Relaxed surfaces of Ba8Nb7O24 (P3m1)

Miller indices refer to the conventional cell with roughly a = 5.9 Å, c = 19.2 Å. A slab's termination, or an adsorbate's site, needn't be the most stable one. Unless it was free, the lattice is the bulk crystal's, which may come from another functional.

A (0001) slab (8 Ba, 7 Nb and 24 O atoms), relaxed in RPBE with the first 30 atoms held:
39
Lattice="5.9491 0 0 -2.9745 5.1521 0 0 0 33.2146" pbc="T T F"
Ba 0 3.435 6.681
O 1.547 0.893 6.869
O 4.402 0.893 6.869
O 2.975 3.365 6.869
Nb 2.975 1.717 7.699
Ba 0 0 8.904
O -1.433 2.608 9.22
O 1.433 2.608 9.22
O 0 5.089 9.22
Nb 0 3.435 10.314
Ba 2.975 1.717 11.443
O 0 1.724 11.529
O -1.482 4.29 11.529
O 1.482 4.29 11.529
Nb 0 0 12.686
O 1.467 0.847 13.851
O 4.482 0.847 13.851
O 2.975 3.459 13.851
Ba 0 3.435 14.082
Nb 2.975 1.717 14.981
Ba 0 0 16.327
O 2.975 0.073 16.279
O 1.55 2.54 16.279
O 4.399 2.54 16.279
Nb 2.975 1.717 17.573
Ba 0 3.435 18.549
O 1.465 0.846 18.65
O 4.484 0.846 18.65
O 2.975 3.461 18.65
Nb 0 0 19.982
O 0 1.657 21.012
O -1.539 4.323 21.012
O 1.539 4.323 21.012
Ba 2.975 1.717 21.288
Nb 0 3.435 22.517
O -1.428 2.61 23.349
O 1.428 2.61 23.349
O 0 5.083 23.349
Ba 0 0 23.576

A (0001) slab with H added as an adsorbate (8 Ba, 1 H, 7 Nb and 24 O atoms), relaxed in RPBE with the first 30 atoms held:
40
Lattice="5.9491 0 0 -2.9745 5.1521 0 0 0 33.2146" pbc="T T F"
Ba 0 0 7.159
O -1.428 2.61 7.413
O 1.428 2.61 7.413
O 0 5.083 7.413
Nb 0 3.435 8.247
Ba 2.975 1.717 9.493
O 0 1.678 9.77
O -1.522 4.313 9.77
O 1.522 4.313 9.77
Nb 0 0 10.733
O 1.465 0.846 12.065
O 4.484 0.846 12.065
O 2.975 3.461 12.065
Ba 0 3.435 12.166
Nb 2.975 1.717 13.141
Ba 0 0 14.387
O 2.975 0.073 14.436
O 1.55 2.54 14.436
O 4.399 2.54 14.436
Nb 2.975 1.717 15.734
Ba 0 3.435 16.633
O 1.467 0.847 16.864
O 4.482 0.847 16.864
O 2.975 3.459 16.864
Nb 0 0 18.029
O 0 1.724 19.186
O -1.482 4.29 19.186
O 1.482 4.29 19.186
Ba 2.975 1.717 19.271
Nb 0 3.435 20.401
O 4.419 2.552 21.539
Ba 0.035 0.022 21.613
O 1.408 2.556 21.612
O -0.058 5.092 21.612
Nb 3.125 1.806 22.888
O 4.471 0.91 23.809
O 3.025 3.418 23.809
Ba 0.244 3.579 24.018
O 1.636 0.945 24.182
H 0.793 0.466 24.266

A (0001) slab with H added as an adsorbate (8 Ba, 1 H, 7 Nb and 24 O atoms), relaxed in RPBE with the first 30 atoms held:
40
Lattice="5.9491 0 0 -2.9745 5.1521 0 0 0 33.2146" pbc="T T F"
Ba 0 3.435 6.681
O 1.547 0.893 6.869
O 4.402 0.893 6.869
O 2.975 3.365 6.869
Nb 2.975 1.717 7.699
Ba 0 0 8.904
O -1.433 2.608 9.22
O 1.433 2.608 9.22
O 0 5.089 9.22
Nb 0 3.435 10.314
Ba 2.975 1.717 11.443
O 0 1.724 11.529
O -1.482 4.29 11.529
O 1.482 4.29 11.529
Nb 0 0 12.686
O 1.467 0.847 13.851
O 4.482 0.847 13.851
O 2.975 3.459 13.851
Ba 0 3.435 14.082
Nb 2.975 1.717 14.981
Ba 0 0 16.327
O 2.975 0.073 16.279
O 1.55 2.54 16.279
O 4.399 2.54 16.279
Nb 2.975 1.717 17.573
Ba 0 3.435 18.549
O 1.465 0.846 18.65
O 4.484 0.846 18.65
O 2.975 3.461 18.65
Nb 0 0 19.982
O 1.443 4.289 21.037
O -0.046 1.656 21.103
Ba 3.002 1.737 21.092
O -1.574 4.256 21.107
Nb 0.137 3.529 22.37
O 1.5 2.64 23.296
O -0.013 5.131 23.3
Ba 0.245 0.188 23.581
O -1.302 2.583 23.694
H 3.741 2.23 23.752

A (0001) slab (8 Ba, 7 Nb and 24 O atoms), relaxed in RPBE with the first 30 atoms held:
39
Lattice="5.9491 0 0 -2.9745 5.1521 0 0 0 33.2146" pbc="T T F"
Ba 0 0 7.159
O -1.428 2.61 7.413
O 1.428 2.61 7.413
O 0 5.083 7.413
Nb 0 3.435 8.247
Ba 2.975 1.717 9.493
O 0 1.678 9.77
O -1.522 4.313 9.77
O 1.522 4.313 9.77
Nb 0 0 10.733
O 1.465 0.846 12.065
O 4.484 0.846 12.065
O 2.975 3.461 12.065
Ba 0 3.435 12.166
Nb 2.975 1.717 13.141
Ba 0 0 14.387
O 2.975 0.073 14.436
O 1.55 2.54 14.436
O 4.399 2.54 14.436
Nb 2.975 1.717 15.734
Ba 0 3.435 16.633
O 1.467 0.847 16.864
O 4.482 0.847 16.864
O 2.975 3.459 16.864
Nb 0 0 18.029
O 0 1.724 19.186
O -1.482 4.29 19.186
O 1.482 4.29 19.186
Ba 2.975 1.717 19.271
Nb 0 3.435 20.401
O -1.437 2.604 21.501
O 1.434 2.611 21.489
O 0.003 5.088 21.489
Ba 0.015 0.009 21.811
Nb 2.987 1.725 23.012
O 1.547 0.895 23.821
O 4.388 0.87 23.854
O 2.953 3.366 23.854
Ba 0.064 3.474 24.034

A (0001) slab with C added as an adsorbate (8 Ba, 1 C, 7 Nb and 24 O atoms), relaxed in RPBE with the first 30 atoms held:
40
Lattice="5.9491 0 0 -2.9745 5.1521 0 0 0 33.2146" pbc="T T F"
Ba 0 3.435 6.681
O 1.547 0.893 6.869
O 4.402 0.893 6.869
O 2.975 3.365 6.869
Nb 2.975 1.717 7.699
Ba 0 0 8.904
O -1.433 2.608 9.22
O 1.433 2.608 9.22
O 0 5.089 9.22
Nb 0 3.435 10.314
Ba 2.975 1.717 11.443
O 0 1.724 11.529
O -1.482 4.29 11.529
O 1.482 4.29 11.529
Nb 0 0 12.686
O 1.467 0.847 13.851
O 4.482 0.847 13.851
O 2.975 3.459 13.851
Ba 0 3.435 14.082
Nb 2.975 1.717 14.981
Ba 0 0 16.327
O 2.975 0.073 16.279
O 1.55 2.54 16.279
O 4.399 2.54 16.279
Nb 2.975 1.717 17.573
Ba 0 3.435 18.549
O 1.465 0.846 18.65
O 4.484 0.846 18.65
O 2.975 3.461 18.65
Nb 0 0 19.982
Ba 2.975 1.717 21.049
O 0 1.706 21.105
O -1.497 4.299 21.105
O 1.497 4.299 21.105
Nb 0 3.435 22.194
O -1.187 2.75 23.793
O 1.187 2.75 23.793
O 0 4.805 23.793
Ba 0 0 23.896
C 0 3.435 24.403

A (0001) slab with C added as an adsorbate (8 Ba, 1 C, 7 Nb and 24 O atoms), relaxed in RPBE with the first 30 atoms held:
40
Lattice="5.9491 0 0 -2.9745 5.1521 0 0 0 33.2146" pbc="T T F"
Ba 0 0 7.159
O -1.428 2.61 7.413
O 1.428 2.61 7.413
O 0 5.083 7.413
Nb 0 3.435 8.247
Ba 2.975 1.717 9.493
O 0 1.678 9.77
O -1.522 4.313 9.77
O 1.522 4.313 9.77
Nb 0 0 10.733
O 1.465 0.846 12.065
O 4.484 0.846 12.065
O 2.975 3.461 12.065
Ba 0 3.435 12.166
Nb 2.975 1.717 13.141
Ba 0 0 14.387
O 2.975 0.073 14.436
O 1.55 2.54 14.436
O 4.399 2.54 14.436
Nb 2.975 1.717 15.734
Ba 0 3.435 16.633
O 1.467 0.847 16.864
O 4.482 0.847 16.864
O 2.975 3.459 16.864
Nb 0 0 18.029
O 0 1.724 19.186
O -1.482 4.29 19.186
O 1.482 4.29 19.186
Ba 2.975 1.717 19.271
Nb 0 3.435 20.401
Ba 0 0 21.571
O -1.482 2.579 21.609
O 1.482 2.579 21.609
O 0 5.146 21.609
Nb 2.975 1.717 22.698
O 1.786 1.031 24.281
O 4.163 1.031 24.281
O 2.975 3.09 24.281
Ba 0 3.435 24.348
C 2.975 1.717 24.909

A (0001) slab with C added as an adsorbate (8 Ba, 1 C, 7 Nb and 24 O atoms), relaxed in RPBE with the first 30 atoms held:
40
Lattice="5.9491 0 0 -2.9745 5.1521 0 0 0 33.2146" pbc="T T F"
Ba 0 0 7.159
O -1.428 2.61 7.413
O 1.428 2.61 7.413
O 0 5.083 7.413
Nb 0 3.435 8.247
Ba 2.975 1.717 9.493
O 0 1.678 9.77
O -1.522 4.313 9.77
O 1.522 4.313 9.77
Nb 0 0 10.733
O 1.465 0.846 12.065
O 4.484 0.846 12.065
O 2.975 3.461 12.065
Ba 0 3.435 12.166
Nb 2.975 1.717 13.141
Ba 0 0 14.387
O 2.975 0.073 14.436
O 1.55 2.54 14.436
O 4.399 2.54 14.436
Nb 2.975 1.717 15.734
Ba 0 3.435 16.633
O 1.467 0.847 16.864
O 4.482 0.847 16.864
O 2.975 3.459 16.864
Nb 0 0 18.029
O 0 1.724 19.186
O -1.482 4.29 19.186
O 1.482 4.29 19.186
Ba 2.975 1.717 19.271
Nb 0 3.435 20.401
Ba 2.975 5.123 21.478
O 1.508 2.583 21.611
O 4.441 2.583 21.611
O 0 5.123 21.674
Nb 2.975 1.841 22.739
O 1.114 0.651 23.879
O 4.835 0.651 23.879
O 2.975 2.967 24.153
Ba 0 3.874 24.26
C 0 1.165 24.391

A (0001) slab with O added as an adsorbate (8 Ba, 7 Nb and 25 O atoms), relaxed in RPBE with the first 30 atoms held:
40
Lattice="5.9491 0 0 -2.9745 5.1521 0 0 0 33.2146" pbc="T T F"
Ba 0 3.435 6.681
O 1.547 0.893 6.869
O 4.402 0.893 6.869
O 2.975 3.365 6.869
Nb 2.975 1.717 7.699
Ba 0 0 8.904
O -1.433 2.608 9.22
O 1.433 2.608 9.22
O 0 5.089 9.22
Nb 0 3.435 10.314
Ba 2.975 1.717 11.443
O 0 1.724 11.529
O -1.482 4.29 11.529
O 1.482 4.29 11.529
Nb 0 0 12.686
O 1.467 0.847 13.851
O 4.482 0.847 13.851
O 2.975 3.459 13.851
Ba 0 3.435 14.082
Nb 2.975 1.717 14.981
Ba 0 0 16.327
O 2.975 0.073 16.279
O 1.55 2.54 16.279
O 4.399 2.54 16.279
Nb 2.975 1.717 17.573
Ba 0 3.435 18.549
O 1.465 0.846 18.65
O 4.484 0.846 18.65
O 2.975 3.461 18.65
Nb 0 0 19.982
O 1.415 4.353 20.882
O -1.618 4.277 20.993
O 0.04 1.649 21.09
Ba 3.046 1.675 21.156
Nb 0.212 3.427 22.506
O 1.877 2.936 23.128
O -0.03 5.083 23.24
O -1.504 2.643 23.334
Ba -2.723 5.032 23.743
O -0.375 2.452 24.261

A (0001) slab with O added as an adsorbate (8 Ba, 7 Nb and 25 O atoms), relaxed in RPBE with the first 30 atoms held:
40
Lattice="5.9491 0 0 -2.9745 5.1521 0 0 0 33.2146" pbc="T T F"
Ba 0 0 7.159
O -1.428 2.61 7.413
O 1.428 2.61 7.413
O 0 5.083 7.413
Nb 0 3.435 8.247
Ba 2.975 1.717 9.493
O 0 1.678 9.77
O -1.522 4.313 9.77
O 1.522 4.313 9.77
Nb 0 0 10.733
O 1.465 0.846 12.065
O 4.484 0.846 12.065
O 2.975 3.461 12.065
Ba 0 3.435 12.166
Nb 2.975 1.717 13.141
Ba 0 0 14.387
O 2.975 0.073 14.436
O 1.55 2.54 14.436
O 4.399 2.54 14.436
Nb 2.975 1.717 15.734
Ba 0 3.435 16.633
O 1.467 0.847 16.864
O 4.482 0.847 16.864
O 2.975 3.459 16.864
Nb 0 0 18.029
O 0 1.724 19.186
O -1.482 4.29 19.186
O 1.482 4.29 19.186
Ba 2.975 1.717 19.271
Nb 0 3.435 20.401
O 4.412 2.639 21.404
O 1.356 2.576 21.481
O 0.039 5.1 21.557
Ba -2.907 5.102 21.686
Nb 3.184 1.698 23.017
O 4.833 1.178 23.654
O 2.956 3.354 23.748
O 1.461 0.915 23.815
Ba 0.227 3.315 24.183
O 2.57 0.726 24.763

A (0001) slab with O added as an adsorbate (8 Ba, 7 Nb and 25 O atoms), relaxed in RPBE with the first 30 atoms held:
40
Lattice="5.9491 0 0 -2.9745 5.1521 0 0 0 33.2146" pbc="T T F"
Ba 0 3.435 6.681
O 1.547 0.893 6.869
O 4.402 0.893 6.869
O 2.975 3.365 6.869
Nb 2.975 1.717 7.699
Ba 0 0 8.904
O -1.433 2.608 9.22
O 1.433 2.608 9.22
O 0 5.089 9.22
Nb 0 3.435 10.314
Ba 2.975 1.717 11.443
O 0 1.724 11.529
O -1.482 4.29 11.529
O 1.482 4.29 11.529
Nb 0 0 12.686
O 1.467 0.847 13.851
O 4.482 0.847 13.851
O 2.975 3.459 13.851
Ba 0 3.435 14.082
Nb 2.975 1.717 14.981
Ba 0 0 16.327
O 2.975 0.073 16.279
O 1.55 2.54 16.279
O 4.399 2.54 16.279
Nb 2.975 1.717 17.573
Ba 0 3.435 18.549
O 1.465 0.846 18.65
O 4.484 0.846 18.65
O 2.975 3.461 18.65
Nb 0 0 19.982
O 0.004 1.639 20.998
O -1.474 4.286 20.975
O 1.557 4.329 20.998
Ba 2.964 1.723 21.132
Nb -0.157 3.525 22.523
O 1.492 2.573 23.157
O 2.899 0.045 23.25
O 4.385 2.619 23.25
Ba 5.697 0.146 23.756
O 0.874 2.93 24.44

A (0001) slab (8 Ba, 7 Nb and 24 O atoms), relaxed in RPBE with the first 30 atoms held:
39
Lattice="5.9491 0 0 -2.9745 5.1521 0 0 0 33.2146" pbc="T T F"
Ba 0 3.435 6.681
O 1.547 0.893 6.869
O 4.402 0.893 6.869
O 2.975 3.365 6.869
Nb 2.975 1.717 7.699
Ba 0 0 8.904
O -1.433 2.608 9.22
O 1.433 2.608 9.22
O 0 5.089 9.22
Nb 0 3.435 10.314
Ba 2.975 1.717 11.443
O 0 1.724 11.529
O -1.482 4.29 11.529
O 1.482 4.29 11.529
Nb 0 0 12.686
O 1.467 0.847 13.851
O 4.482 0.847 13.851
O 2.975 3.459 13.851
Ba 0 3.435 14.082
Nb 2.975 1.717 14.981
Ba 0 0 16.327
O 2.975 0.073 16.279
O 1.55 2.54 16.279
O 4.399 2.54 16.279
Nb 2.975 1.717 17.573
Ba 0 3.435 18.549
O 1.465 0.846 18.65
O 4.484 0.846 18.65
O 2.975 3.461 18.65
Nb 0 0 19.982
O 0.099 1.663 21.002
O -1.583 4.234 21.001
O 1.484 4.406 21
Ba 2.975 1.718 21.282
Nb 0 3.436 22.505
O -1.259 2.368 23.342
O 1.556 2.879 23.342
O -0.294 5.061 23.342
Ba 0.001 0.002 23.622

A (0001) slab with Cl added as an adsorbate (8 Ba, 1 Cl, 7 Nb and 24 O atoms), relaxed in RPBE with the first 30 atoms held:
40
Lattice="5.9491 0 0 -2.9745 5.1521 0 0 0 33.2146" pbc="T T F"
Ba 0 3.435 6.681
O 1.547 0.893 6.869
O 4.402 0.893 6.869
O 2.975 3.365 6.869
Nb 2.975 1.717 7.699
Ba 0 0 8.904
O -1.433 2.608 9.22
O 1.433 2.608 9.22
O 0 5.089 9.22
Nb 0 3.435 10.314
Ba 2.975 1.717 11.443
O 0 1.724 11.529
O -1.482 4.29 11.529
O 1.482 4.29 11.529
Nb 0 0 12.686
O 1.467 0.847 13.851
O 4.482 0.847 13.851
O 2.975 3.459 13.851
Ba 0 3.435 14.082
Nb 2.975 1.717 14.981
Ba 0 0 16.327
O 2.975 0.073 16.279
O 1.55 2.54 16.279
O 4.399 2.54 16.279
Nb 2.975 1.717 17.573
Ba 0 3.435 18.549
O 1.465 0.846 18.65
O 4.484 0.846 18.65
O 2.975 3.461 18.65
Nb 0 0 19.982
O -0.086 1.688 20.817
O 1.541 4.261 20.814
O -1.453 4.364 20.852
Ba 2.964 1.701 21.531
Nb -0.083 3.484 22.53
O 1.211 2.399 23.24
O -1.649 3.018 23.383
O 0.426 5.001 23.385
Ba 2.414 3.811 25.094
Cl 0.942 1.24 26.391

A (0001) slab with Cl added as an adsorbate (8 Ba, 1 Cl, 7 Nb and 24 O atoms), relaxed in RPBE with the first 30 atoms held:
40
Lattice="5.9491 0 0 -2.9745 5.1521 0 0 0 33.2146" pbc="T T F"
Ba 0 3.435 6.681
O 1.547 0.893 6.869
O 4.402 0.893 6.869
O 2.975 3.365 6.869
Nb 2.975 1.717 7.699
Ba 0 0 8.904
O -1.433 2.608 9.22
O 1.433 2.608 9.22
O 0 5.089 9.22
Nb 0 3.435 10.314
Ba 2.975 1.717 11.443
O 0 1.724 11.529
O -1.482 4.29 11.529
O 1.482 4.29 11.529
Nb 0 0 12.686
O 1.467 0.847 13.851
O 4.482 0.847 13.851
O 2.975 3.459 13.851
Ba 0 3.435 14.082
Nb 2.975 1.717 14.981
Ba 0 0 16.327
O 2.975 0.073 16.279
O 1.55 2.54 16.279
O 4.399 2.54 16.279
Nb 2.975 1.717 17.573
Ba 0 3.435 18.549
O 1.465 0.846 18.65
O 4.484 0.846 18.65
O 2.975 3.461 18.65
Nb 0 0 19.982
O 0.09 1.689 20.817
O -1.54 4.223 20.81
O 1.474 4.371 20.856
Ba 2.99 1.773 21.552
Nb -0.015 3.491 22.524
O -1.111 2.274 23.3
O -0.537 5.068 23.302
O 1.527 2.967 23.392
Ba 0.834 1.074 25.078
Cl 3.794 0.89 26.417

A (0001) slab with Cl added as an adsorbate (8 Ba, 1 Cl, 7 Nb and 24 O atoms), relaxed in RPBE with the first 30 atoms held:
40
Lattice="5.9491 0 0 -2.9745 5.1521 0 0 0 33.2146" pbc="T T F"
Ba 0 3.435 6.681
O 1.547 0.893 6.869
O 4.402 0.893 6.869
O 2.975 3.365 6.869
Nb 2.975 1.717 7.699
Ba 0 0 8.904
O -1.433 2.608 9.22
O 1.433 2.608 9.22
O 0 5.089 9.22
Nb 0 3.435 10.314
Ba 2.975 1.717 11.443
O 0 1.724 11.529
O -1.482 4.29 11.529
O 1.482 4.29 11.529
Nb 0 0 12.686
O 1.467 0.847 13.851
O 4.482 0.847 13.851
O 2.975 3.459 13.851
Ba 0 3.435 14.082
Nb 2.975 1.717 14.981
Ba 0 0 16.327
O 2.975 0.073 16.279
O 1.55 2.54 16.279
O 4.399 2.54 16.279
Nb 2.975 1.717 17.573
Ba 0 3.435 18.549
O 1.465 0.846 18.65
O 4.484 0.846 18.65
O 2.975 3.461 18.65
Nb 0 0 19.982
O 0 1.683 20.866
O -1.517 4.311 20.866
O 1.517 4.311 20.866
Ba 2.975 1.717 21.462
Nb 0 3.435 22.53
O -1.421 2.614 23.334
O 1.421 2.614 23.334
O 0 5.076 23.334
Ba 0 0 24.361
Cl 0 0 27.159

A (0001) slab with Cl added as an adsorbate (8 Ba, 1 Cl, 7 Nb and 24 O atoms), relaxed in RPBE with the first 30 atoms held:
40
Lattice="5.9491 0 0 -2.9745 5.1521 0 0 0 33.2146" pbc="T T F"
Ba 0 0 7.159
O -1.428 2.61 7.413
O 1.428 2.61 7.413
O 0 5.083 7.413
Nb 0 3.435 8.247
Ba 2.975 1.717 9.493
O 0 1.678 9.77
O -1.522 4.313 9.77
O 1.522 4.313 9.77
Nb 0 0 10.733
O 1.465 0.846 12.065
O 4.484 0.846 12.065
O 2.975 3.461 12.065
Ba 0 3.435 12.166
Nb 2.975 1.717 13.141
Ba 0 0 14.387
O 2.975 0.073 14.436
O 1.55 2.54 14.436
O 4.399 2.54 14.436
Nb 2.975 1.717 15.734
Ba 0 3.435 16.633
O 1.467 0.847 16.864
O 4.482 0.847 16.864
O 2.975 3.459 16.864
Nb 0 0 18.029
O 0 1.724 19.186
O -1.482 4.29 19.186
O 1.482 4.29 19.186
Ba 2.975 1.717 19.271
Nb 0 3.435 20.401
O 1.4 2.495 21.338
O -1.505 2.721 21.292
O 0.101 5.139 21.352
Ba 2.923 5.02 22.126
Nb 2.891 1.579 23.07
O 4.587 1.451 23.724
O 1.946 0.258 23.92
O 2.253 3.11 23.882
Ba 0.023 3.277 25.396
Cl 4.706 0.471 26.812

A (0001) slab (8 Ba, 7 Nb and 24 O atoms), relaxed in RPBE with the first 30 atoms held:
39
Lattice="5.9491 0 0 -2.9745 5.1521 0 0 0 33.2146" pbc="T T F"
Ba 0 0 7.159
O -1.428 2.61 7.413
O 1.428 2.61 7.413
O 0 5.083 7.413
Nb 0 3.435 8.247
Ba 2.975 1.717 9.493
O 0 1.678 9.77
O -1.522 4.313 9.77
O 1.522 4.313 9.77
Nb 0 0 10.733
O 1.465 0.846 12.065
O 4.484 0.846 12.065
O 2.975 3.461 12.065
Ba 0 3.435 12.166
Nb 2.975 1.717 13.141
Ba 0 0 14.387
O 2.975 0.073 14.436
O 1.55 2.54 14.436
O 4.399 2.54 14.436
Nb 2.975 1.717 15.734
Ba 0 3.435 16.633
O 1.467 0.847 16.864
O 4.482 0.847 16.864
O 2.975 3.459 16.864
Nb 0 0 18.029
O 0 1.724 19.186
O -1.482 4.29 19.186
O 1.482 4.29 19.186
Ba 2.975 1.717 19.271
Nb 0 3.435 20.401
O 1.394 2.53 21.489
O -1.481 2.681 21.489
O 0.087 5.096 21.489
Ba -2.974 5.151 21.81
Nb 2.974 1.716 23.007
O 1.702 0.668 23.844
O 4.522 1.139 23.84
O 2.702 3.343 23.842
Ba 0 3.433 24.074

A (0001) slab (8 Ba, 7 Nb and 24 O atoms, net moment 0.4 μB), relaxed in r2SCAN with the first 19 atoms held:
39
Lattice="5.8576 0 0 -2.9288 5.0728 0 0 0 32.9205" pbc="T T F"
Ba 2.929 1.691 12.692
O 0 1.699 12.767
O -1.458 4.223 12.767
O 1.458 4.223 12.767
Nb 0 0 13.898
O 1.439 0.831 15.061
O 4.418 0.831 15.061
O 2.929 3.411 15.061
Ba 0 3.382 15.274
Nb 2.929 1.691 16.188
Ba 0 0 17.482
O 2.929 0.051 17.45
O 1.509 2.511 17.45
O 4.349 2.511 17.45
Nb 2.929 1.691 18.717
Ba 0 3.382 19.684
O 1.433 0.827 19.79
O 4.425 0.827 19.79
O 2.929 3.419 19.79
Ba 0 3.382 7.952
O 1.511 0.872 8.169
O 4.346 0.872 8.169
O 2.929 3.328 8.169
Nb 2.929 1.691 8.992
Ba 0 0 10.179
O -1.423 2.56 10.474
O 1.423 2.56 10.474
O 0 5.025 10.474
Nb 0 3.382 11.539
Nb 0 0 21.052
O 0 1.645 22.081
O -1.504 4.25 22.081
O 1.504 4.25 22.081
Ba 2.929 1.691 22.358
Nb 0 3.382 23.552
O -1.418 2.563 24.377
O 1.418 2.563 24.377
O 0 5.019 24.377
Ba 0 0 24.615

A (11-20) slab (32 Ba, 28 Nb and 96 O atoms, net moment 7.9 μB), relaxed in r2SCAN with the first 62 atoms held:
156
Lattice="10.1456 0 0 0 19.0008 0 0 0 27.5787" pbc="T T F"
Ba 0 0.03 12.325
Ba 3.382 1.91 12.325
O 8.417 2.197 12.325
Nb 6.764 3.025 12.325
Ba 0 4.275 12.325
O 5.04 4.485 12.325
Nb 3.382 5.559 12.325
Ba 6.764 6.702 12.325
O 1.699 6.777 12.325
Nb 0 7.908 12.325
O 8.483 9.072 12.325
Ba 3.382 9.284 12.325
Nb 6.764 10.198 12.325
Ba 0 11.492 12.325
O 5.124 11.46 12.325
Nb 6.764 12.727 12.325
Ba 3.382 13.694 12.325
O 8.491 13.8 12.325
Nb 0 15.088 12.325
O 1.665 16.058 12.325
Ba 6.764 16.448 12.325
Nb 3.382 17.491 12.325
O 4.972 18.422 12.325
O 7.584 11.46 13.745
O 2.587 18.422 13.702
O 0.864 2.197 13.822
O 5.937 2.197 13.757
O 2.553 4.485 13.761
O 7.626 4.485 13.818
O 4.223 6.777 13.783
O 9.296 6.777 13.796
O 0.831 9.072 13.764
O 5.904 9.072 13.814
O 2.511 11.46 13.833
O 0.827 13.8 13.758
O 5.9 13.8 13.821
O 4.24 16.058 13.812
O 9.313 16.058 13.767
O 7.66 18.422 13.877
Ba 5.073 0.03 15.254
Ba 8.455 1.91 15.254
O 3.344 2.197 15.254
Nb 1.691 3.025 15.254
Ba 5.073 4.275 15.254
O 10.113 4.485 15.254
Nb 8.455 5.559 15.254
Ba 1.691 6.702 15.254
O 6.772 6.777 15.254
Nb 5.073 7.908 15.254
O 3.411 9.072 15.254
Ba 8.455 9.284 15.254
Nb 1.691 10.198 15.254
O 0.051 11.46 15.254
Ba 5.073 11.492 15.254
Nb 1.691 12.727 15.254
Ba 8.455 13.694 15.254
O 3.419 13.8 15.254
Nb 5.073 15.088 15.254
O 6.738 16.058 15.254
Ba 1.691 16.448 15.254
Nb 8.455 17.491 15.254
O 10.044 18.422 15.254
O 9.006 16.575 7.858
O 0.601 2.088 8.135
O 6.979 18.952 8.148
O 7.597 4.392 8.217
O 2.502 11.553 8.199
O 0.695 14.224 8.194
O 4.254 6.673 8.287
O 6.013 9.225 8.279
O 3.92 16.57 8.453
Nb 7.91 17.541 8.906
O 3.3 2.436 9.093
Ba 8.355 1.964 9.183
Nb 1.525 13.03 9.229
Ba 1.193 16.689 9.154
Ba 4.6 0.107 9.265
Nb 5.225 7.89 9.278
Nb 1.521 2.953 9.396
Ba 5.09 4.417 9.392
O 0.13 4.571 9.371
Nb 8.464 5.401 9.441
O 3.356 9.052 9.391
Ba 8.459 9.227 9.418
Nb 1.848 10.205 9.413
Ba 5.006 11.468 9.425
O 0.18 11.588 9.353
O 3.397 13.87 9.442
Ba 8.335 13.969 9.407
Ba 1.847 6.723 9.493
O 6.834 6.804 9.549
Nb 4.719 15.29 9.47
O 6.558 16.388 9.627
O 9.013 18.545 10.013
O 5.943 2.212 10.828
O 2.567 4.488 10.846
O 0.856 9.066 10.839
O 2.388 11.372 10.828
O 7.564 11.432 10.831
O 5.942 13.789 10.804
O 0.956 2.089 10.902
O 9.377 6.794 10.881
O 0.908 13.777 10.929
O 9.32 15.944 10.852
O 2.565 18.389 10.87
O 7.647 4.523 10.982
O 4.202 6.782 10.987
O 5.807 9.073 10.957
O 4.298 15.991 11.178
O 9.371 15.991 16.4
O 2.574 4.523 16.597
O 9.275 6.782 16.592
O 0.735 9.073 16.622
O 5.981 13.777 16.65
O 6.029 2.089 16.677
O 7.64 4.488 16.733
O 4.304 6.794 16.698
O 5.928 9.066 16.739
O 2.491 11.432 16.748
O 4.247 15.944 16.726
O 7.637 18.389 16.709
O 0.87 2.212 16.751
O 7.461 11.372 16.751
O 0.869 13.789 16.774
O 3.94 18.545 17.566
O 1.761 6.804 18.03
O 1.485 16.388 17.952
Nb 3.391 5.401 18.138
Ba 6.919 6.723 18.085
O 8.469 13.87 18.136
Nb 9.792 15.29 18.109
Nb 6.593 2.953 18.183
Ba 0.018 4.417 18.186
O 5.203 4.571 18.207
O 8.429 9.052 18.188
Ba 3.386 9.227 18.16
Nb 6.921 10.205 18.165
Ba 10.079 11.468 18.154
O 5.253 11.588 18.226
Ba 3.262 13.969 18.172
Ba 9.673 0.107 18.314
Nb 0.152 7.89 18.3
Nb 6.598 13.03 18.35
Ba 3.282 1.964 18.395
Ba 6.265 16.689 18.425
O 8.372 2.436 18.485
Nb 2.838 17.541 18.673
O 8.993 16.57 19.126
O 9.326 6.673 19.291
O 0.94 9.225 19.3
O 5.674 2.088 19.443
O 2.524 4.392 19.362
O 7.575 11.553 19.38
O 5.768 14.224 19.385
O 1.907 18.952 19.43
O 3.933 16.575 19.721
